Relaxed structures: amorphous C85H15 at 2.401 g/cm³

A learned potential made each cell by melting and quenching, and DFT then relaxed it at 0 K.

A cell of the glass, at a fixed density (C93H16), relaxed in r2SCAN+rVV10:
109
Lattice="9.2197 0 0 0 9.2197 0 0 0 9.2197" pbc="T T T"
C 3.081 5.444 0.023
C 8.203 8.699 0.03
C 6.113 7.476 0.133
C 0.016 3.157 0.216
C 5.094 1.547 0.263
C 2.373 4.166 0.278
C 0.359 9.131 0.372
C 3.108 0.241 0.493
C 7.449 7.645 0.609
C 5.587 5.072 0.713
H 8.929 6.237 0.705
C 4.487 0.503 0.815
C 6.278 2.228 0.782
H 0.146 2.282 0.833
C 4.206 5.66 0.968
C 5.377 6.602 1.041
H 7.057 1.506 1.065
H 3.137 2.382 1.203
C 2.697 3.34 1.474
C 8.21 6.593 1.454
C 1.046 8.887 1.587
C 2.443 9.133 1.698
C 6.374 4.525 1.814
H 1.729 3.067 1.911
H 0.343 4.434 1.982
C 6.029 3.1 2.138
C 7.658 5.295 2.111
C 4.736 0.091 2.156
C 3.624 5.455 2.42
H 2.656 5.972 2.423
C 3.518 4.012 2.471
C 5.669 6.751 2.597
C 9.077 7.01 2.638
C 8.849 4.731 2.765
C 0.394 8.305 2.756
C 3.507 9.115 2.785
C 6.459 5.524 2.898
C 5.928 0.019 3.027
C 4.57 3.239 3.022
H 4.282 2.188 3.144
H 2.369 1.948 3.353
C 0.208 5.956 3.423
C 4.543 6.088 3.422
C 6.168 7.921 3.462
C 6.463 2.579 3.556
C 1.383 2.078 3.742
C 8.743 3.619 3.669
C 6.082 1.15 3.872
C 0.348 8.98 3.919
C 0.485 1.148 4
C 7.851 2.681 3.986
C 5.712 5.22 4.136
H 4.018 6.763 4.079
C 3.456 9.118 4.246
C 5.414 3.624 4.266
C 0.809 3.327 4.367
C 1.217 5.789 4.425
C 1.683 4.469 4.605
H 2.511 8.803 4.666
C 6.498 7.572 4.849
C 8.579 1.687 4.88
C 4.349 0.235 5.243
C 6.291 6.203 5.238
C 5.79 0.826 5.291
C 2.86 4.2 5.274
C 1.709 6.753 5.349
C 9.186 8.624 5.268
C 8.14 0.434 5.745
C 0.229 2.752 5.671
C 3.389 2.91 5.736
C 4.911 3.175 5.738
C 3.594 5.256 5.826
C 6.719 8.893 5.802
C 0.698 7.702 5.943
C 2.899 6.48 6.058
H 8.805 3.477 6.182
C 5.898 2.086 6.278
C 2.601 2.024 6.488
C 4.845 4.682 6.474
C 6.171 5.488 6.478
C 1.149 2.079 6.608
C 3.948 9.17 6.625
C 3.121 0.858 7.233
C 8.171 1.035 7.208
H 8.439 6.953 7.22
C 0.291 7.129 7.166
C 6.826 2.124 7.314
C 6.614 8.604 7.326
H 2.62 4.333 7.436
C 3.288 7.075 7.358
C 4.351 7.949 7.42
C 0.41 1.312 7.488
C 6.876 5.134 7.62
C 4.631 4.306 7.852
C 1.031 6.295 7.97
C 7.686 9.145 8.027
C 8.192 4.798 8.141
C 5.631 7.978 8.104
C 3.3 4.224 8.258
C 0.364 5.131 8.328
C 1.057 0.581 8.541
C 2.46 0.583 8.533
C 2.43 6.571 8.491
H 4.617 1.996 8.622
C 5.895 4.381 8.558
C 6.736 3.02 8.733
C 8.056 3.604 8.871
C 0.97 4.118 9.102
H 2.336 7.402 9.201

A cell of the glass, at a fixed density (C93H16), relaxed in r2SCAN+rVV10:
109
Lattice="9.2197 0 0 0 9.2197 0 0 0 9.2197" pbc="T T T"
C 8.5 1.676 0.036
C 1.666 6.858 0.335
C 4.319 1.257 0.376
C 7.664 2.672 0.389
C 0.671 4.314 0.369
C 0.947 9.205 0.373
C 4.036 7.905 0.594
C 4.897 5.619 0.784
C 9.126 0.693 0.861
C 4.505 2.734 0.872
H 1.955 5.994 0.92
C 5.052 7.056 1.006
C 7.379 8.387 1.043
C 4.061 0.066 1.179
C 1.257 7.994 1.194
C 5.768 3.425 1.311
H 2.015 1.963 1.359
C 5.756 4.757 1.534
C 0.97 3.833 1.599
H 6.159 0.919 1.783
C 7.042 2.828 1.751
C 6.339 7.543 1.811
C 8.422 9.12 1.924
C 2.142 2.838 2.015
C 3.722 2.869 2.224
C 7.325 6.465 2.343
C 0.138 7.967 2.283
C 3.748 0.235 2.497
C 6.646 1.572 2.512
C 6.844 5.112 2.488
C 8.672 6.675 2.512
C 1.621 7.816 2.647
C 7.746 3.901 2.656
H 5.96 8.115 2.666
C 0.101 4.123 2.848
C 0.426 5.678 2.927
C 7.854 0.813 3.031
C 1.658 6.332 2.98
C 4.025 1.567 3.137
H 8.675 1.497 3.26
C 4.28 3.836 3.256
C 1.811 2.509 3.408
C 2.858 8.526 3.379
C 2.954 6.085 3.461
C 5.559 1.754 3.694
C 3.74 4.947 3.825
C 0.701 3.083 3.908
C 6.881 4.14 3.869
C 3.611 7.233 3.94
C 2.86 1.705 4.141
C 5.521 3.374 4.113
C 7.352 0.213 4.281
C 2.256 0.346 4.301
C 6.093 0.61 4.605
C 4.643 5.407 4.853
C 4.75 6.771 4.857
C 8.105 8.355 4.936
C 1.109 0.302 4.988
H 3.107 2.163 5.105
C 0.273 2.651 5.229
C 8.002 5.987 5.249
C 7.313 7.197 5.159
C 0.269 8.347 5.171
C 7.529 4.543 5.271
C 5.197 4.198 5.51
C 0.136 6.029 5.616
C 5.874 7.464 5.66
H 3.605 8.266 5.74
C 0.647 1.413 5.794
C 0.878 7.217 5.752
C 5.565 9.065 5.805
C 8.786 3.71 6.003
H 4.388 3.719 6.05
C 0.578 4.82 6.136
C 4.153 9.03 6.267
C 6.429 4.374 6.375
H 6.208 0.196 6.616
C 1.995 7.205 6.631
C 1.81 4.765 6.719
H 3.272 2.852 6.946
C 2.477 5.953 7.034
C 6.329 6.926 7.117
C 0.469 0.992 7.222
H 6.025 2.296 7.243
C 8.212 2.975 7.242
C 6.708 3.135 7.22
H 2.106 3.838 7.155
H 8.649 7.601 7.207
C 3.476 0.15 7.376
C 6.766 5.572 7.377
H 4.426 6.511 7.559
C 2.348 8.328 7.671
C 8.855 1.812 7.87
C 3.657 2.665 7.93
C 3.53 6.129 8.07
C 6.503 7.89 8.081
H 5.779 8.691 8.133
C 0.972 8.977 8.088
C 9.003 7.815 8.202
C 3.851 1.29 8.294
C 7.457 3.595 8.425
C 7.643 5.059 8.38
H 1.366 3.987 8.819
C 0.397 6.591 8.808
C 2.939 7.353 8.83
C 3.98 3.594 8.923
C 4.06 5.05 9.018
C 8.939 5.409 9.008
C 7.62 8.092 8.951

A cell of the glass, at a fixed density (C93H16), relaxed in r2SCAN+rVV10:
109
Lattice="9.2197 0 0 0 9.2197 0 0 0 9.2197" pbc="T T T"
C 2.204 1.213 0.136
H 4.811 5.983 0.098
C 2.467 7.648 0.187
C 4.732 1.431 0.306
H 3.342 3.926 0.453
C 5.776 6.325 0.455
C 9.131 2.846 0.579
C 6.024 7.701 0.576
C 7.776 3.101 0.839
C 1.631 5.447 0.936
C 7.288 8.109 0.903
C 6.583 5.433 1.084
C 2.516 6.557 1.109
C 4.823 8.43 1.051
H 0.672 0.153 1.224
C 7.677 0.295 1.202
H 6.151 4.459 1.209
C 2.12 1.996 1.284
C 1.102 3.019 1.372
C 5.137 0.659 1.51
C 8.115 7.211 1.574
C 1.735 4.32 1.735
C 7.73 5.89 1.782
C 9.09 0.126 1.974
C 3.501 6.54 2.119
C 6.549 0.681 2.214
C 7.439 3.105 2.18
C 4.34 7.726 2.364
C 9.047 7.875 2.377
C 2.839 1.826 2.617
C 2.855 4.31 2.635
C 4.111 0.878 2.696
C 6.978 1.93 2.923
C 8.361 5.244 2.867
C 3.708 5.415 2.902
C 0.267 1.149 3.025
C 3.492 8.789 2.958
C 8.097 3.912 3.093
C 3.167 3.125 3.246
C 5.509 7.606 3.313
C 0.435 7.203 3.435
C 2.257 8.821 3.515
C 1.729 1.015 3.573
C 6.164 8.96 3.554
H 6.233 2.25 3.654
C 8.305 1.747 3.809
C 0.022 5.863 3.753
C 4.793 5.34 3.851
C 4.964 0.636 3.953
C 5.651 6.514 4.102
C 1.597 7.689 4.064
C 8.568 3.184 4.176
C 3.896 3.152 4.421
C 4.879 4.148 4.605
C 7.266 8.849 4.62
C 8.17 0.683 4.814
C 0.501 5.127 4.905
C 2.029 1.589 4.956
C 2.167 6.914 5.087
C 4.56 0.966 5.246
C 0.052 3.806 5.195
H 7.22 5.627 5.233
C 6.601 6.522 5.286
C 3.475 2.06 5.354
C 7.491 7.713 5.396
C 1.575 5.698 5.619
H 4.026 7.967 5.555
C 5.735 3.945 5.733
C 3.359 7.147 5.744
C 9.168 0.646 5.784
C 0.96 1.715 5.806
C 0.393 2.931 6.362
C 4.881 0.557 6.522
C 8.467 7.693 6.459
C 2.414 5.212 6.642
C 3.583 6.045 6.595
C 5.938 6.538 6.696
C 0.02 8.845 6.725
H 5.772 0.029 6.822
C 6.511 3.767 6.782
C 3.431 2.284 6.898
H 5.581 7.545 6.876
H 2.856 0.243 6.957
C 4.839 5.62 6.97
H 2.427 2.602 7.126
H 8.355 5.607 7.105
C 5.164 4.238 7.166
C 8.811 6.575 7.276
C 3.659 0.876 7.359
C 8.712 2.702 7.415
H 6.717 6.355 7.423
C 7.412 3.091 7.618
C 4.337 3.225 7.845
C 0.932 8.963 7.842
C 2.262 4.663 7.985
H 7.364 0.445 8.227
C 0.62 6.598 8.191
H 4.176 7.979 8.316
C 1.083 0.987 8.506
C 1.405 7.751 8.473
C 9.079 1.831 8.644
C 3.264 3.986 8.605
H 0.232 4.617 8.752
C 1.073 5.309 8.788
C 3.553 0.714 8.878
C 5.329 2.429 8.862
C 6.891 2.513 8.937
C 7.692 1.128 9.019
C 3.73 8.453 9.203

A cell of the glass, at a fixed density (C98H18), relaxed in r2SCAN+rVV10:
116
Lattice="9.385 0 0 0 9.385 0 0 0 9.385" pbc="T T T"
C 1.964 4.076 0.08
C 5.716 0.574 0.284
C 2.794 3 0.45
C 4.109 6.39 0.436
C 8.485 5.256 0.634
C 1.943 7.301 0.569
C 4.489 1.288 0.714
C 0.47 7.234 0.83
C 7.883 1.526 0.851
C 7.165 5.392 0.91
C 2.647 6.191 0.894
H 0.249 9.356 1.194
H 9.149 3.154 1.255
C 1.698 5.003 1.283
H 4.732 6.495 1.333
C 7.721 8.45 1.321
C 6.909 0.457 1.352
C 0.288 5.773 1.418
C 8.357 2.514 1.63
C 9.221 8.469 1.69
C 2.662 2.929 1.898
C 4.059 1.029 2.025
C 6.775 6.111 2.081
H 2.063 8.845 2.101
C 7.077 7.422 2.231
H 5.924 2.757 2.386
C 1.995 4.045 2.448
C 2.934 1.718 2.548
H 0.06 5.821 2.48
H 4.166 7.458 2.679
C 6.372 0.723 2.752
C 4.922 0.347 2.917
C 6.434 5.049 3.023
C 6.46 2.175 3.148
C 7.896 2.719 3.07
C 1.73 9.032 3.118
C 0.216 8.728 3.199
C 1.964 1.114 3.38
C 7.653 4.179 3.416
C 5.214 4.817 3.639
C 3.731 7.108 3.603
C 7.057 7.893 3.631
C 8.581 0.427 3.743
C 8.948 1.738 3.795
C 1.568 4.173 3.751
C 7.123 9.366 3.837
C 1.016 1.941 3.982
H 1.008 5.07 3.978
C 2.445 7.957 4.008
C 4.125 5.766 4.073
H 6.145 7.503 4.064
C 0.091 7.602 4.161
C 4.727 9.247 4.192
C 8.188 7.203 4.32
C 5.737 2.458 4.447
C 5.091 3.66 4.476
C 8.217 4.748 4.486
C 1.357 7.244 4.73
C 3.75 8.266 4.651
C 1.564 3.107 4.839
H 3.403 2.009 4.889
C 7.685 6.03 4.907
C 5.997 0.105 5.039
C 3.67 5.261 5.262
C 5.543 1.474 5.454
C 2.957 2.747 5.556
C 4.188 3.894 5.581
C 8.698 3.992 5.617
H 1.173 0.298 5.716
H 3.854 7.932 5.679
C 6.656 6.079 5.775
C 0.421 3.226 5.867
C 1.565 6.482 5.874
C 2.727 5.735 6.204
C 5.955 8.661 6.283
H 8.497 9.016 6.308
C 7.594 3.901 6.432
C 6.184 7.244 6.491
C 6.539 4.882 6.635
C 1.152 0.202 6.801
C 2.736 2.105 6.902
C 5.184 4.015 6.909
C 0.613 6.469 6.941
C 5.15 1.485 7.01
C 0.305 2.438 7.035
H 1.97 8.916 7.075
C 9.158 8.931 7.192
C 5.46 0.008 7.336
C 5.934 2.705 7.331
C 7.357 2.847 7.285
C 1.43 1.602 7.401
C 2.881 5.09 7.445
C 0.007 7.528 7.531
C 3.797 1.834 7.698
C 8.517 2.232 7.768
C 6.472 6.875 7.79
C 4.258 4.752 7.893
C 0.534 5.374 7.87
C 7.031 5.523 7.998
C 1.725 4.757 8.212
C 8.426 9.369 8.448
H 1.467 1.491 8.489
C 8.623 5.603 8.604
C 6.498 7.835 8.747
C 5.35 8.739 8.769
C 8.366 1.253 8.87
C 8.909 7.157 8.881
H 6.164 1.253 8.957
C 4.8 5.304 9.006
H 2.467 9.295 9.088
C 3.701 2.013 9.171
H 6.314 3.838 9.19
C 6.262 4.936 9.203
C 4.081 7.861 9.189
C 7.828 8.156 9.239
C 2.802 8.3 9.337

A cell of the glass, at a fixed density (C93H16), relaxed in r2SCAN+rVV10:
109
Lattice="9.2197 0 0 0 9.2197 0 0 0 9.2197" pbc="T T T"
H 6.166 6.36 0.151
C 3.897 8.091 0.173
C 2.746 8.835 0.16
C 4.707 2.117 0.281
C 3.431 2.926 0.337
C 1.567 5.025 0.304
C 0.653 6.934 0.392
H 8.467 1.683 0.472
C 5.568 4.504 0.459
C 0.436 8.349 0.725
C 7.862 0.933 0.971
C 2.98 5.002 0.982
C 8.285 5.041 0.966
C 8.34 8.839 1.023
C 1.588 9.038 1.033
C 7.259 7.876 1.117
C 0.402 5.618 1.245
C 4.24 7.265 1.318
C 5.447 2.139 1.488
C 6.689 1.369 1.711
H 1.233 1.835 1.675
C 2.986 3.59 1.699
C 6.011 4.898 1.748
C 3.367 6.266 1.764
H 1.959 3.315 1.861
C 7.369 5.108 2.008
C 1.596 0.9 2.098
C 6.524 8.037 2.249
C 5.122 7.931 2.296
H 2.646 1.059 2.372
H 5.29 5.049 2.531
C 4.872 2.429 2.739
C 0.379 5.564 2.826
C 6.573 0.889 2.991
C 3.73 3.273 2.994
C 3.13 6.387 3.13
H 0.582 6.585 3.168
C 0.786 0.547 3.313
C 8.187 5.134 3.299
C 4.424 8.429 3.381
C 7.097 8.841 3.372
C 1.386 4.696 3.452
H 0.813 8.709 3.554
C 5.458 1.499 3.736
C 8.12 3.606 3.721
C 0.04 2.782 3.79
C 1.333 3.404 3.876
C 2.585 5.303 3.881
C 3.555 7.458 3.874
C 9.204 1.365 4.037
C 4.451 0.429 4.1
C 3.615 4.284 4.196
H 5.18 5.709 4.204
C 2.811 3.008 4.289
C 6.916 3.378 4.467
H 6.744 6.264 4.548
C 7.864 8.631 4.487
C 7.815 6.085 4.59
C 6.035 2.228 4.918
H 2.207 5.719 4.859
C 8.455 7.401 4.866
C 4.695 5.152 5.004
C 3.492 0.636 5.058
C 8.337 0.748 5.174
C 3.643 7.411 5.301
C 3.343 2.095 5.41
C 7.135 4.11 5.74
C 8.2 5.123 5.663
C 0.359 7.435 5.703
C 7.088 1.534 5.822
C 3.905 6.173 5.825
C 4.75 2.444 6.013
C 3.311 8.668 6.021
C 5.767 4.741 6.074
H 2.647 2.24 6.237
C 0.235 5.13 6.21
C 0.167 0.568 6.273
C 0.989 6.323 6.282
C 0.832 8.613 6.31
C 6.316 0.609 6.641
H 5.969 5.656 6.649
H 0.649 4.255 6.66
C 7.404 2.792 6.754
C 5.051 3.761 6.916
H 7.762 8.314 6.96
C 2.09 8.354 7
C 4.987 1.245 7.059
C 3.411 5.8 7.113
C 6.767 8.678 7.144
C 0.487 1.606 7.222
C 4.014 0.105 7.324
C 2.061 6.687 7.376
C 8.747 2.626 7.462
C 3.994 4.682 7.726
C 6.226 3.088 7.786
C 2.584 0.232 7.996
C 1.736 1.533 7.986
C 6.01 8.033 8.147
C 5.383 1.947 8.298
C 4.708 8.366 8.266
C 9.056 3.567 8.455
H 7.665 6.829 8.54
C 2.123 2.665 8.745
C 1.442 6.324 8.706
C 6.606 4.033 8.832
C 1.176 3.712 8.9
C 7.964 4.314 9.056
C 6.79 7.196 9.086
C 4.042 4.407 9.187
